Relaxed structures: Ia-3 Gd2O3(110) on F-43m InP(110)

2 cells of Gd2O3(110) on 6 of InP(110), with [001] along [1-1-1]; the film is strained by −4.9% and −4.9% in the plane and +4.3% along its normal. The learned potential PET-MAD placed the film on the substrate, for up to three pairs of terminations. DFT then relaxed up to 6 Å on each side of the interface, with the rest of the substrate held and the rest of the film rigid, and the same atoms of each slab alone.

The strained slab of Ia-3 Gd2O3(110) alone (80 Gd and 120 O atoms), relaxed in r2SCAN+rVV10:
200
Lattice="8.3241 5.886 0 -8.3241 11.772 0 0 0 32" pbc="T T F"
O -0.5 2.593 6.946
Gd 3.458 2.963 6.864
O 0.843 8.234 6.864
O 3.497 9.615 6.897
O -7.481 11.176 6.864
O -0.501 11.422 6.946
Gd 3.459 11.791 6.864
O -4.828 12.558 6.896
O 3.139 5.105 7.084
O -5.185 8.048 7.084
Gd 5.689 9.248 7.093
Gd -2.636 12.191 7.093
O -2.799 5.683 7.246
Gd 1.308 6.197 7.182
O -2.8 14.513 7.246
Gd 1.308 15.026 7.182
O 5.266 7.158 7.329
O -3.058 10.101 7.33
Gd 7.322 6.315 7.384
Gd -1.002 9.258 7.384
Gd 2.181 9.161 8.596
Gd -6.143 12.104 8.596
O 0.122 5.331 8.741
O 0.122 14.16 8.741
O 2.416 2.684 8.776
O 2.416 11.513 8.776
Gd 4.287 6.017 8.908
Gd -4.037 8.96 8.908
Gd 0.138 3.117 9.019
O 6.302 5.086 8.97
O 2.256 6.997 9.014
O -2.022 8.029 8.97
O -6.068 9.94 9.014
Gd 0.138 11.946 9.018
O -2.115 3.563 9.245
O -2.115 12.393 9.245
O 0.099 0.907 9.3
Gd -1.941 5.888 9.341
O 0.099 9.736 9.3
Gd -1.941 14.717 9.341
Gd 1.286 5.899 10.748
Gd 1.285 14.728 10.748
O 5.276 6.992 10.827
O 2.979 9.375 10.824
O -3.048 9.935 10.827
O -5.345 12.318 10.824
O 3.376 5.03 10.879
O -4.948 7.973 10.879
Gd 2.919 2.869 11.01
Gd 7.176 5.903 10.993
Gd -1.148 8.846 10.993
Gd 2.919 11.698 11.01
O 0.78 3.736 11.148
O -3.232 5.524 11.147
O 0.78 12.565 11.148
O -3.232 14.354 11.148
O -0.722 6.695 11.177
O -0.721 15.524 11.177
Gd 5.193 9.13 11.273
Gd -3.131 12.073 11.273
O 0.107 0.833 12.663
Gd 4.123 6.169 12.713
Gd -4.201 9.112 12.713
O 0.107 9.662 12.663
O 1.889 6.729 12.759
O -6.434 9.672 12.759
O -1.686 3.848 12.911
O -1.687 12.677 12.911
Gd -1.965 6.04 12.985
Gd 2.197 8.981 12.985
Gd -6.127 11.924 12.985
Gd -1.965 14.869 12.985
O 6.08 5.287 13.062
O -2.244 8.23 13.062
O 2.505 2.405 13.211
O 2.505 11.234 13.211
Gd 0.27 2.964 13.257
O 4.286 8.301 13.307
O -4.038 11.244 13.307
Gd 0.27 11.793 13.257
Gd 7.51 5.869 14.688
Gd -0.814 8.812 14.688
O -3.23 5.401 14.804
O 3.586 5.436 14.83
O -4.738 8.379 14.83
O -3.23 14.23 14.804
O -0.727 6.551 14.85
O -0.727 15.38 14.85
Gd 1.454 6.251 14.96
Gd 5.535 9.142 14.964
Gd -2.788 12.085 14.964
Gd 1.454 15.08 14.96
O -0.918 2.116 15.122
O 1.007 4.093 15.072
O 1.389 8.531 15.094
O -0.918 10.946 15.122
O -6.935 11.474 15.094
O 1.007 12.923 15.072
Gd 3.115 3.261 15.235
Gd 3.115 12.09 15.235
O 4.324 8.237 16.615
O -4 11.18 16.615
O 6.506 5.575 16.715
Gd -2.031 6.23 16.667
O -1.818 8.518 16.715
Gd -2.031 15.059 16.667
O 2.089 2.104 16.859
Gd 0.114 3.096 16.939
Gd 4.278 6.038 16.939
Gd -4.046 8.981 16.939
O 2.089 10.933 16.859
Gd 0.114 11.925 16.939
O -1.861 4.088 17.02
O -1.861 12.917 17.02
O 2.049 6.502 17.159
Gd 2.263 8.791 17.207
O -6.275 9.445 17.159
Gd -6.061 11.734 17.207
O 4.231 3.84 17.262
O -4.093 6.783 17.262
Gd 5.439 8.815 18.642
Gd -2.885 11.758 18.642
O -0.776 2.097 18.805
O 1.149 4.075 18.755
O -1.157 6.489 18.782
O -0.777 10.926 18.805
O 1.149 12.904 18.755
O -1.157 15.318 18.782
Gd 3.018 2.935 18.913
Gd 7.101 5.826 18.915
Gd -1.223 8.769 18.915
Gd 3.018 11.764 18.913
O 4.969 6.641 19.048
O 0.958 8.468 19.026
O -3.355 9.584 19.048
O -7.366 11.411 19.026
O 3.461 9.618 19.073
O -4.863 12.561 19.073
Gd 1.047 6.21 19.189
Gd 1.047 15.039 19.189
O 4.278 3.797 20.508
O -4.046 6.74 20.508
Gd -0.038 3.229 20.583
O -2.26 3.801 20.614
Gd -0.038 12.058 20.583
O -2.26 12.63 20.614
Gd -1.95 6.043 20.837
O 2.488 6.798 20.789
Gd 2.184 8.981 20.839
O -5.836 9.741 20.789
Gd -6.14 11.924 20.839
Gd -1.95 14.872 20.837
O 1.914 2.344 20.897
O 1.914 11.173 20.897
O 6.675 5.338 21.106
Gd 4.45 5.908 21.093
O -1.649 8.281 21.106
Gd -3.874 8.851 21.093
O 0.143 5.365 21.18
O 0.143 14.194 21.18
Gd 3.328 2.909 22.506
Gd 3.328 11.738 22.506
O 3.459 9.492 22.621
O -4.865 12.435 22.621
O -0.584 2.458 22.654
O 0.935 8.363 22.661
O -7.389 11.306 22.661
O -0.584 11.287 22.654
Gd 5.612 9.168 22.802
Gd -2.712 12.111 22.802
O 3.253 5.063 22.915
O -2.772 5.593 22.897
Gd 1.383 6.23 22.856
O 5.186 7.007 22.942
O -5.071 8.006 22.915
O -3.138 9.95 22.942
O -2.772 14.422 22.897
Gd 1.382 15.059 22.856
Gd 7.275 6.148 23.229
Gd -1.049 9.091 23.229
O 2.303 2.648 24.416
O 0.104 5.315 24.355
Gd 2.082 9.213 24.403
O 2.303 11.477 24.416
Gd -6.242 12.156 24.403
O 0.104 14.144 24.355
Gd 0.129 3.066 24.634
Gd 4.224 5.988 24.56
Gd -4.1 8.931 24.56
Gd 0.129 11.895 24.634
O 6.103 4.95 24.784
Gd -1.868 5.765 24.835
O 2.508 7.16 24.799
O -2.221 7.893 24.784
O -5.816 10.103 24.799
Gd -1.868 14.594 24.835
O -2.103 3.606 24.916
O -2.103 12.435 24.916
O 0.098 0.946 24.974
O 0.098 9.775 24.974

The interface (80 Gd, 66 In, 120 O and 66 P atoms), relaxed in r2SCAN+rVV10:
332
Lattice="8.3241 5.886 0 -8.3241 11.772 0 0 0 56" pbc="T T F"
P -2.083 4.235 7.295
P 2.079 4.235 7.295
P -6.245 10.121 7.295
P -2.083 10.121 7.295
P 2.079 10.121 7.295
P -2.083 16.007 7.295
In -0.003 5.468 7.956
In 4.159 5.468 7.956
In -4.165 11.354 7.956
In -0.003 11.354 7.956
In 4.16 11.354 7.956
In -0.003 17.24 7.956
In 2.084 2.93 9.515
In -2.079 8.816 9.515
In 2.084 8.816 9.515
In 6.246 8.816 9.515
In -2.079 14.702 9.515
In 2.084 14.702 9.515
P 0.002 1.466 9.616
P -4.16 7.352 9.616
P 0.002 7.352 9.616
P 4.164 7.352 9.616
P -4.16 13.238 9.616
P 0.002 13.238 9.616
P -2.08 4.383 11.649
P 2.082 4.383 11.649
P -6.242 10.269 11.649
P -2.08 10.269 11.649
P 2.082 10.269 11.649
P -2.08 16.155 11.649
In 0.002 5.865 11.709
In 4.164 5.865 11.709
In -4.16 11.752 11.709
In 0.002 11.752 11.709
In 4.164 11.752 11.709
In 0.002 17.638 11.709
P 0 1.472 13.755
In -2.081 2.943 13.755
In 2.081 2.943 13.755
P -4.162 7.358 13.755
P 0 7.358 13.755
P 4.162 7.358 13.755
In -6.243 8.829 13.755
In -2.081 8.829 13.755
In 2.081 8.829 13.755
P -4.162 13.244 13.755
P 0 13.244 13.755
In -2.081 14.715 13.755
In 0 0 15.836
P -2.081 4.415 15.836
P 2.081 4.415 15.836
P 6.243 4.414 15.836
In -4.162 5.886 15.836
In 0 5.886 15.836
In 4.162 5.886 15.836
P -6.243 10.301 15.836
P -2.081 10.301 15.836
P 2.081 10.301 15.836
In -4.162 11.772 15.836
In 0 11.772 15.836
P 0 1.472 17.917
In -2.081 2.943 17.917
In 2.081 2.943 17.917
P -4.162 7.358 17.917
P 0 7.358 17.917
P 4.162 7.358 17.917
In -6.243 8.829 17.917
In -2.081 8.829 17.917
In 2.081 8.829 17.917
P -4.162 13.244 17.917
P 0 13.244 17.917
In -2.081 14.715 17.917
In 0 0 19.998
P -2.081 4.415 19.998
P 2.081 4.415 19.998
P 6.243 4.414 19.998
In -4.162 5.886 19.998
In 0 5.886 19.998
In 4.162 5.886 19.998
P -6.243 10.301 19.998
P -2.081 10.301 19.998
P 2.081 10.301 19.998
In -4.162 11.772 19.998
In 0 11.772 19.998
P 0 1.472 22.08
In -2.081 2.943 22.08
In 2.081 2.943 22.08
P -4.162 7.358 22.08
P 0 7.358 22.08
P 4.162 7.358 22.08
In -6.243 8.829 22.08
In -2.081 8.829 22.08
In 2.081 8.829 22.08
P -4.162 13.244 22.08
P 0 13.244 22.08
In -2.081 14.715 22.08
In 8.26 5.901 24.141
P -2.064 10.302 24.134
P -6.267 10.381 24.097
In 0.037 11.727 24.092
In 4.157 11.733 24.112
P -2.077 4.399 24.171
P 2.062 4.39 24.187
In -0.003 5.897 24.195
In 4.141 5.882 24.158
P 2.099 10.234 24.203
In -4.147 11.784 24.181
P -2.117 16.157 24.172
P -4.154 7.51 26.048
P 0.045 13.336 26.075
In -1.981 8.824 26.217
In -6.231 8.95 26.172
In -2.154 14.614 26.226
P -0.093 1.488 26.257
In 2.049 2.902 26.276
In -2.146 3.051 26.35
P 0.039 7.288 26.34
P 4.188 7.325 26.289
P -4.236 13.164 26.332
In 2.097 8.785 26.352
In 0.149 11.497 27.737
In -0.144 17.198 27.832
In 4.214 5.428 27.964
In 3.994 11.898 27.991
P -1.994 10.341 28.213
In -4.252 11.479 28.32
P -2.197 4.464 28.433
In 0.013 5.736 28.425
P -6.341 10.104 28.446
P 2.097 4.145 28.489
P 2.116 10.181 28.467
P -2.111 15.803 28.466
O -4.723 6.935 29.881
O 0.569 6.652 30.255
O -4.189 11.938 30.46
O 6.436 6.261 30.742
Gd -3.84 14.194 30.731
Gd 4.289 10.905 30.848
Gd 6.481 8.437 30.945
O 4.155 8.742 30.915
O -1.919 9.035 30.914
Gd -1.848 11.27 30.956
Gd 2.201 14.217 30.955
O 4.16 4.51 31.132
O 0.359 15.259 31.05
Gd 2.233 5.451 31.165
Gd 0.168 8.623 31.224
O 0.298 2.042 31.337
O 0.252 10.901 31.313
Gd 0.1 17.4 31.339
O -2.032 13.45 31.53
O -2.043 4.769 31.585
Gd 5.318 5.668 32.625
O -5.031 9.311 32.604
Gd -2.906 8.576 32.743
O 1.22 4.52 32.825
Gd -4.674 11.572 32.837
O 1.328 13.333 32.804
O -4.761 13.852 32.766
O 3.14 6.454 32.905
O 3.507 10.984 32.896
Gd -0.619 14.423 32.926
Gd 3.63 8.592 33.031
Gd -0.72 5.523 33.098
O -0.91 7.681 33.082
O 5.805 7.83 33.12
O 1.439 8.924 33.102
O -2.553 10.712 33.094
O -6.825 11.797 33.147
O -1.032 16.607 33.134
Gd 1.329 2.315 33.238
Gd 1.273 11.181 33.275
Gd -5.859 8.318 34.634
O -1.907 4.745 34.734
O 4.709 4.76 34.737
Gd 2.458 5.315 34.732
O -1.857 13.563 34.683
O -3.605 7.707 34.756
O -0.06 1.757 34.915
O -0.098 10.553 34.933
Gd -3.951 14.27 34.93
Gd 0.242 8.36 34.983
Gd 4.308 11.336 35.026
O 0.479 15.002 35.029
Gd 0.204 17.204 34.987
O 0.465 6.15 35.084
O -4.324 11.968 35.099
O 4.019 9.093 35.236
O 2.273 3.193 35.29
Gd 6.275 8.478 35.26
Gd -2.064 11.445 35.256
O 2.221 12.107 35.305
Gd -0.968 5.601 36.691
Gd -0.968 14.43 36.691
O 2.964 6.044 36.831
O -5.36 8.987 36.831
O 1.457 9.023 36.804
O -6.867 11.966 36.804
O -1.05 7.867 36.854
O -1.05 16.696 36.854
Gd 1.005 2.336 36.961
Gd 5.091 5.222 36.964
Gd -3.233 8.165 36.964
Gd 1.005 11.165 36.961
O -0.871 3.469 37.122
O -3.175 5.882 37.096
O 5.535 7.378 37.074
O -2.79 10.321 37.074
O -0.871 12.298 37.122
O -3.175 14.711 37.096
Gd 3.436 8.215 37.237
Gd -4.889 11.158 37.237
O 2.214 3.235 38.617
O 2.214 12.064 38.617
O 0.043 5.893 38.713
Gd 0.26 8.186 38.668
O 0.044 14.722 38.713
Gd 0.26 17.015 38.668
Gd 2.269 5.432 38.939
Gd 6.433 8.374 38.94
O 4.459 9.368 38.865
Gd -1.891 11.317 38.94
O -3.865 12.311 38.865
Gd 2.269 14.261 38.939
O 0.08 1.495 39.016
O 0.08 10.324 39.016
O 4.496 4.972 39.166
O -3.828 7.915 39.166
Gd 4.278 11.508 39.211
Gd -4.046 14.451 39.211
O 2.325 7.628 39.261
O -5.999 10.571 39.261
Gd 1.107 2.649 40.642
Gd 1.107 11.478 40.642
O -0.996 3.486 40.804
O 5.409 7.394 40.758
O -0.61 7.924 40.784
O -2.915 10.337 40.758
O -0.996 12.315 40.804
O -0.61 16.753 40.784
Gd -0.552 5.642 40.914
Gd 3.534 8.526 40.918
Gd -4.79 11.469 40.918
Gd -0.552 14.471 40.914
O 1.576 4.821 41.048
O -2.735 5.94 41.026
O 1.576 13.65 41.048
O -2.735 14.769 41.026
O 3.083 10.67 41.076
O -5.241 13.613 41.076
Gd 5.506 5.261 41.189
Gd -2.818 8.204 41.189
O 2.277 7.686 42.569
Gd 6.59 8.249 42.622
O -6.047 10.629 42.569
Gd -1.734 11.192 42.622
O 0.494 1.802 42.67
O 0.494 10.631 42.67
O 4.074 4.679 42.813
O -4.25 7.623 42.813
Gd 0.188 8.375 42.893
Gd 4.351 11.316 42.893
Gd -3.973 14.259 42.893
Gd 0.188 17.204 42.893
O 4.628 9.123 42.974
O -3.696 12.066 42.974
O -0.117 6.119 43.114
O -0.117 14.948 43.114
Gd 2.112 5.558 43.161
O 6.424 6.12 43.217
O -1.9 9.064 43.217
Gd 2.112 14.387 43.161
O -2.705 6.083 44.647
Gd 3.172 8.529 44.556
Gd -5.152 11.472 44.556
O -2.705 14.912 44.647
O -1.199 3.129 44.671
O 3.082 10.809 44.687
O -1.199 11.958 44.671
O -5.242 13.752 44.687
Gd 0.922 2.273 44.816
Gd 5.148 5.284 44.824
Gd -3.176 8.227 44.824
Gd 0.922 11.102 44.816
O 1.361 4.419 44.95
O 3.269 6.401 44.986
O 0.971 8.804 44.997
O -5.055 9.344 44.986
O -7.353 11.747 44.997
O 1.361 13.248 44.95
Gd -0.723 5.275 45.071
Gd -0.723 14.104 45.071
O 6.386 6.2 46.466
O 4.23 8.863 46.501
O -1.938 9.143 46.466
Gd 4.407 11.159 46.459
O -4.094 11.806 46.501
Gd -3.917 14.102 46.459
O 0.281 6.418 46.739
O 0.281 15.247 46.739
O 4.26 4.455 46.808
O -4.064 7.398 46.808
Gd 6.44 8.393 46.767
Gd -1.884 11.336 46.767
Gd 2.283 5.421 46.861
Gd 2.284 14.25 46.861
O 0.354 2.054 46.996
O 0.354 10.883 46.996
O -1.861 4.707 47.06
O -1.861 13.536 47.06
Gd 0.129 8.563 47.158
Gd 0.129 17.392 47.158
Gd 5.294 5.718 48.359
O 3.256 6.532 48.416
Gd -3.03 8.661 48.359
O -5.068 9.475 48.416
Gd -0.657 5.612 48.546
O 3.526 10.904 48.485
O -4.798 13.847 48.485
Gd -0.657 14.441 48.546
O 1.124 4.458 48.647
Gd 3.643 8.613 48.609
Gd -4.681 11.556 48.609
O 1.124 13.287 48.647
Gd 1.478 2.339 48.827
O 5.746 7.864 48.785
O 1.47 9.013 48.809
O -2.578 10.807 48.785
Gd 1.478 11.168 48.827
O -6.854 11.956 48.809
O -1.228 7.603 48.855
O -1.228 16.432 48.855

The strained slab of Ia-3 Gd2O3(110) alone (80 Gd and 120 O atoms), relaxed in r2SCAN+rVV10:
200
Lattice="8.3241 5.886 0 -8.3241 11.772 0 0 0 32" pbc="T T F"
O 6.456 6.24 6.868
O 4.198 8.851 6.938
O -1.868 9.182 6.868
O -4.127 11.793 6.939
O 4.129 4.383 7.036
O 0.454 6.538 7.034
O -4.195 7.327 7.038
Gd 4.388 11.056 6.986
Gd -3.937 13.999 6.985
O 0.453 15.368 7.033
Gd 6.473 8.379 7.202
Gd -1.851 11.321 7.202
Gd 2.19 5.355 7.297
Gd 2.192 14.188 7.297
O 0.366 2.118 7.42
O 0.365 10.946 7.42
O -1.968 4.754 7.547
Gd 0.131 8.619 7.456
O -1.968 13.582 7.547
Gd 0.131 17.449 7.456
Gd 5.284 5.545 8.628
Gd -3.039 8.489 8.63
O 3.176 6.398 8.926
O -5.148 9.342 8.928
O 1.247 4.501 9.013
O 3.563 10.912 8.989
O 1.248 13.33 9.011
O -4.761 13.856 8.989
Gd -0.649 5.636 9.07
Gd 3.626 8.571 9.087
Gd -4.698 11.515 9.088
Gd -0.649 14.465 9.069
O -1.031 7.792 9.227
O 5.787 7.755 9.216
O -2.536 10.698 9.216
O -1.031 16.621 9.226
O 1.456 8.899 9.293
O -6.868 11.842 9.293
Gd 1.326 2.328 9.418
Gd 1.326 11.157 9.417
O -1.861 4.747 10.773
O 4.715 4.766 10.84
Gd 2.462 5.352 10.841
O -3.609 7.709 10.84
Gd -5.862 8.295 10.841
O -1.861 13.576 10.772
O -0.073 1.765 11.056
Gd 0.176 8.387 11.111
O -0.073 10.594 11.056
Gd 4.367 11.341 11.107
Gd -3.957 14.285 11.107
Gd 0.175 17.216 11.111
O 0.462 6.193 11.165
O 0.462 15.022 11.165
O 4.029 9.066 11.308
O -4.295 12.01 11.309
O 2.269 3.233 11.436
Gd 6.27 8.498 11.365
Gd -2.054 11.441 11.365
O 2.269 12.061 11.436
Gd -0.965 5.61 12.812
Gd -0.965 14.439 12.812
O 1.46 9.032 12.925
O -6.864 11.975 12.925
O 2.967 6.052 12.952
O -1.047 7.875 12.975
O -5.357 8.995 12.952
O -1.047 16.704 12.975
Gd 1.008 2.345 13.082
Gd 5.095 5.23 13.085
Gd -3.23 8.173 13.085
Gd 1.008 11.174 13.082
O -0.868 3.478 13.243
O -3.172 5.891 13.218
O 5.538 7.387 13.196
O -2.786 10.33 13.196
O -0.868 12.307 13.243
O -3.172 14.72 13.218
Gd 3.439 8.223 13.359
Gd -4.886 11.166 13.359
O 2.217 3.244 14.738
O 2.217 12.073 14.738
O 0.047 5.902 14.835
Gd 0.263 8.195 14.789
O 0.047 14.731 14.835
Gd 0.263 17.024 14.789
O 4.462 9.377 14.986
O -3.861 12.32 14.986
O 0.084 1.504 15.137
Gd 2.273 5.441 15.06
Gd 6.436 8.383 15.061
O 0.084 10.333 15.137
Gd -1.888 11.326 15.061
Gd 2.273 14.27 15.06
O 4.499 4.981 15.287
O -3.825 7.924 15.287
Gd 4.281 11.516 15.333
Gd -4.043 14.459 15.333
O 2.328 7.637 15.383
O -5.996 10.58 15.383
Gd 1.11 2.658 16.763
Gd 1.11 11.487 16.763
O -0.993 3.494 16.926
O 5.412 7.403 16.88
O -0.607 7.932 16.905
O -2.912 10.346 16.88
O -0.993 12.323 16.926
O -0.607 16.761 16.905
Gd -0.549 5.65 17.035
Gd 3.537 8.535 17.039
Gd -4.787 11.478 17.039
Gd -0.549 14.479 17.035
O -2.732 5.949 17.147
O -2.732 14.778 17.147
O 1.579 4.83 17.169
O 3.086 10.678 17.197
O -5.238 13.621 17.197
O 1.579 13.659 17.169
Gd 5.51 5.27 17.31
Gd -2.814 8.213 17.31
O 2.28 7.695 18.69
Gd 6.593 8.258 18.743
O -6.044 10.638 18.69
Gd -1.731 11.201 18.743
O 0.497 1.81 18.791
O 0.497 10.639 18.791
O 4.077 4.688 18.935
O -4.247 7.631 18.935
Gd 0.191 8.384 19.014
Gd 4.354 11.325 19.015
Gd -3.97 14.268 19.015
Gd 0.191 17.213 19.014
O 4.631 9.132 19.095
O -3.693 12.075 19.095
O -0.114 6.127 19.235
O -0.114 14.956 19.235
Gd 2.115 5.567 19.283
O 6.427 6.129 19.338
O -1.897 9.072 19.338
Gd 2.115 14.396 19.283
Gd 3.175 8.538 20.677
Gd -5.149 11.481 20.677
O -1.196 3.138 20.793
O -2.702 6.092 20.768
O 3.085 10.817 20.808
O -1.196 11.967 20.793
O -5.239 13.76 20.808
O -2.702 14.921 20.768
Gd 0.925 2.282 20.938
Gd 5.151 5.293 20.945
Gd -3.173 8.236 20.945
Gd 0.925 11.111 20.938
O 1.364 4.428 21.072
O 3.272 6.409 21.108
O 0.974 8.812 21.119
O -5.052 9.352 21.108
O -7.35 11.755 21.119
O 1.364 13.257 21.072
Gd -0.719 5.283 21.193
Gd -0.72 14.112 21.193
O 6.39 6.208 22.587
O 4.233 8.871 22.622
O -1.934 9.151 22.587
Gd 4.41 11.167 22.581
O -4.091 11.815 22.622
Gd -3.914 14.11 22.581
O 4.263 4.463 22.93
O 0.284 6.426 22.86
O -4.061 7.407 22.93
Gd 6.443 8.402 22.889
Gd -1.881 11.345 22.889
O 0.284 15.255 22.86
Gd 2.287 5.43 22.982
Gd 2.287 14.259 22.982
O 0.357 2.063 23.117
O 0.357 10.892 23.117
O -1.858 4.715 23.182
O -1.858 13.544 23.182
Gd 0.132 8.571 23.279
Gd 0.132 17.4 23.279
Gd 5.298 5.727 24.48
O 3.259 6.541 24.538
Gd -3.027 8.67 24.48
O -5.065 9.484 24.538
O 3.529 10.913 24.606
O -4.795 13.856 24.606
Gd -0.654 5.621 24.668
Gd 3.646 8.622 24.73
Gd -4.678 11.565 24.73
Gd -0.654 14.45 24.668
O 1.127 4.467 24.768
O 1.127 13.296 24.768
Gd 1.481 2.347 24.948
O 5.749 7.873 24.907
O 1.473 9.021 24.931
O -2.575 10.816 24.907
Gd 1.481 11.176 24.948
O -6.851 11.964 24.931
O -1.225 7.611 24.976
O -1.225 16.44 24.976
